Relaxed structures: Sc3NiGa2Al3

In Sc3NiGa2Al3, one Ga atom in 6 was replaced by Cu, Cd or Hg. All runs used one cell of 27 atoms, in which the atoms and the lattice relaxed.

Sc3NiGa2Al3 (P31m), relaxed in r2SCAN:
{"group": "P31m", "cell": {"a": 6.626, "c": 4.024}, "sites": [["Al", "3c", 0, 0.2347, 0.5001], ["Ga", "2b", "1/3", "2/3", 0.4998], ["Ni", "1a", 0, 0, 0], ["Sc", "3c", 0, 0.5898, 0]]}

Sc3NiGa2Al3 (P31m), relaxed in PBEsol:
{"group": "P31m", "cell": {"a": 6.602, "c": 3.985}, "sites": [["Al", "3c", 0, 0.7644, 0.4999], ["Ga", "2b", "1/3", "2/3", 0.5002], ["Ni", "1a", 0, 0, 0], ["Sc", "3c", 0, 0.4098, 0]]}

Sc3NiGa2Al3 (P31m), relaxed in r2SCAN+SOC:
{"group": "P31m", "cell": {"a": 6.626, "c": 4.022}, "sites": [["Al", "3c", 0, 0.7653, 0.4999], ["Ga", "2b", "1/3", "2/3", 0.5002], ["Ni", "1a", 0, 0, 0], ["Sc", "3c", 0, 0.4103, 0.9999]]}

Cu substituting for Ga in Sc3NiGa2Al3 (P31m), 1 in 6, relaxed in r2SCAN:
{"group": "R3", "cell": {"a": 11.459, "c": 12.029}, "sites": [["Al", "9b", 0.0754, 0.8208, 0.8334], ["Al", "9b", 0.0761, 0.8268, 0.4996], ["Al", "9b", 0.0782, 0.5881, 0.8336], ["Cu", "3a", 0, 0, 0.4999], ["Ga", "3a", 0, 0, 0.1679], ["Ga", "3a", 0, 0, 0.8321], ["Ga", "9b", 0.001, 0.3355, 0.5], ["Ni", "9b", 0.0002, 0.6668, 0], ["Sc", "9b", 0.1946, 0.0581, 0.6647], ["Sc", "9b", 0.195, 0.0584, 0.3354], ["Sc", "9b", 0.1961, 0.4705, 0.6666]]}

Cu substituting for Ga in Sc3NiGa2Al3 (P31m), 1 in 6, relaxed in PBEsol:
{"group": "R3", "cell": {"a": 11.419, "c": 11.914}, "sites": [["Al", "9b", 0.0757, 0.8214, 0.8334], ["Al", "9b", 0.0764, 0.8274, 0.4997], ["Al", "9b", 0.0785, 0.5878, 0.8336], ["Cu", "3a", 0, 0, 0.4999], ["Ga", "3a", 0, 0, 0.1682], ["Ga", "3a", 0, 0, 0.8318], ["Ga", "9b", 0.0011, 0.3356, 0.5], ["Ni", "9b", 0, 0.6669, 0.3333], ["Sc", "9b", 0.1951, 0.0586, 0.6648], ["Sc", "9b", 0.1956, 0.059, 0.3353], ["Sc", "9b", 0.1963, 0.0594, 0]]}

Cu substituting for Ga in Sc3NiGa2Al3 (P31m), 1 in 6, relaxed in r2SCAN+SOC:
{"group": "R3", "cell": {"a": 11.459, "c": 12.03}, "sites": [["Al", "9b", 0.0754, 0.8207, 0.5001], ["Al", "9b", 0.0761, 0.8268, 0.1663], ["Al", "9b", 0.0782, 0.5881, 0.5003], ["Cu", "3a", 0, 0, 0.1665], ["Ga", "3a", 0, 0, 0.4988], ["Ga", "3a", 0, 0, 0.8346], ["Ga", "9b", 0.001, 0.3355, 0.1666], ["Ni", "9b", 0.0002, 0.6669, 0.6667], ["Sc", "9b", 0.1946, 0.0581, 0.3314], ["Sc", "9b", 0.195, 0.0584, 0.0021], ["Sc", "9b", 0.1961, 0.4706, 0.3333]]}

Cd substituting for Ga in Sc3NiGa2Al3 (P31m), 1 in 6, relaxed in r2SCAN:
{"group": "R3", "cell": {"a": 11.545, "c": 12.108}, "sites": [["Al", "9b", 0.0738, 0.5871, 0.167], ["Al", "9b", 0.078, 0.8232, 0.167], ["Al", "9b", 0.0781, 0.8233, 0.8327], ["Cd", "3a", 0, 0, 0.5], ["Ga", "3a", 0, 0, 0.168], ["Ga", "3a", 0, 0, 0.832], ["Ga", "9b", 0.0003, 0.3335, 0.1666], ["Ni", "9b", 0.0008, 0.6688, 0], ["Sc", "9b", 0.1944, 0.4659, 0.9975], ["Sc", "9b", 0.1949, 0.4663, 0.3358], ["Sc", "9b", 0.1954, 0.0593, 0.9999]]}

Cd substituting for Ga in Sc3NiGa2Al3 (P31m), 1 in 6, relaxed in PBEsol:
{"group": "R3", "cell": {"a": 11.51, "c": 11.975}, "sites": [["Al", "9b", 0.0742, 0.5868, 0.8337], ["Al", "9b", 0.0782, 0.8238, 0.8339], ["Al", "9b", 0.0784, 0.8239, 0.4991], ["Cd", "3a", 0, 0, 0.1667], ["Ga", "3a", 0, 0, 0.4981], ["Ga", "3a", 0, 0, 0.8353], ["Ga", "9b", 0.0002, 0.3334, 0.8333], ["Ni", "9b", 0.0009, 0.6689, 0.6667], ["Sc", "9b", 0.1942, 0.4652, 0.6643], ["Sc", "9b", 0.1947, 0.4656, 0.0023], ["Sc", "9b", 0.1955, 0.0596, 0.6666]]}

Cd substituting for Ga in Sc3NiGa2Al3 (P31m), 1 in 6, relaxed in r2SCAN+SOC:
{"group": "R3", "cell": {"a": 11.545, "c": 12.107}, "sites": [["Al", "9b", 0.0739, 0.5871, 0.167], ["Al", "9b", 0.078, 0.8232, 0.167], ["Al", "9b", 0.0781, 0.8232, 0.8327], ["Cd", "3a", 0, 0, 0.5], ["Ga", "3a", 0, 0, 0.1679], ["Ga", "3a", 0, 0, 0.8321], ["Ga", "9b", 0.0003, 0.3335, 0.1666], ["Ni", "9b", 0.0008, 0.6688, 0], ["Sc", "9b", 0.1944, 0.4661, 0.9976], ["Sc", "9b", 0.1949, 0.4665, 0.3358], ["Sc", "9b", 0.1954, 0.0592, 0.9999]]}

Hg substituting for Ga in Sc3NiGa2Al3 (P31m), 1 in 6, relaxed in r2SCAN:
{"group": "R3", "cell": {"a": 11.538, "c": 12.11}, "sites": [["Al", "9b", 0.0742, 0.587, 0.8336], ["Al", "9b", 0.078, 0.8234, 0.8336], ["Al", "9b", 0.0781, 0.8233, 0.4995], ["Ga", "3a", 0, 0, 0.4994], ["Ga", "3a", 0, 0, 0.8339], ["Ga", "9b", 0.0004, 0.3334, 0.5], ["Hg", "3a", 0, 0, 0.1667], ["Ni", "9b", 0.0007, 0.6682, 0.6667], ["Sc", "9b", 0.1948, 0.467, 0.6646], ["Sc", "9b", 0.1953, 0.4673, 0.0021], ["Sc", "9b", 0.1957, 0.0593, 0.6666]]}

Hg substituting for Ga in Sc3NiGa2Al3 (P31m), 1 in 6, relaxed in PBEsol:
{"group": "R3", "cell": {"a": 11.497, "c": 11.991}, "sites": [["Al", "9b", 0.0745, 0.5868, 0.8336], ["Al", "9b", 0.0782, 0.824, 0.8337], ["Al", "9b", 0.0784, 0.8239, 0.4993], ["Ga", "3a", 0, 0, 0.4991], ["Ga", "3a", 0, 0, 0.8342], ["Ga", "9b", 0.0003, 0.3335, 0.5], ["Hg", "3a", 0, 0, 0.1668], ["Ni", "9b", 0.0008, 0.6683, 0.6667], ["Sc", "9b", 0.1947, 0.4664, 0.6646], ["Sc", "9b", 0.1952, 0.4666, 0.0021], ["Sc", "9b", 0.1959, 0.0597, 0.6666]]}

Hg substituting for Ga in Sc3NiGa2Al3 (P31m), 1 in 6, relaxed in r2SCAN+SOC:
{"group": "R3", "cell": {"a": 11.532, "c": 12.108}, "sites": [["Al", "9b", 0.0747, 0.5872, 0.8335], ["Al", "9b", 0.078, 0.8234, 0.8335], ["Al", "9b", 0.078, 0.8232, 0.4995], ["Ga", "3a", 0, 0, 0.4996], ["Ga", "3a", 0, 0, 0.8337], ["Ga", "9b", 0.0005, 0.3334, 0.5], ["Hg", "3a", 0, 0, 0.1668], ["Ni", "9b", 0.0006, 0.668, 0.6667], ["Sc", "9b", 0.195, 0.4675, 0.6649], ["Sc", "9b", 0.1954, 0.4676, 0.0019], ["Sc", "9b", 0.1958, 0.0594, 0.6666]]}
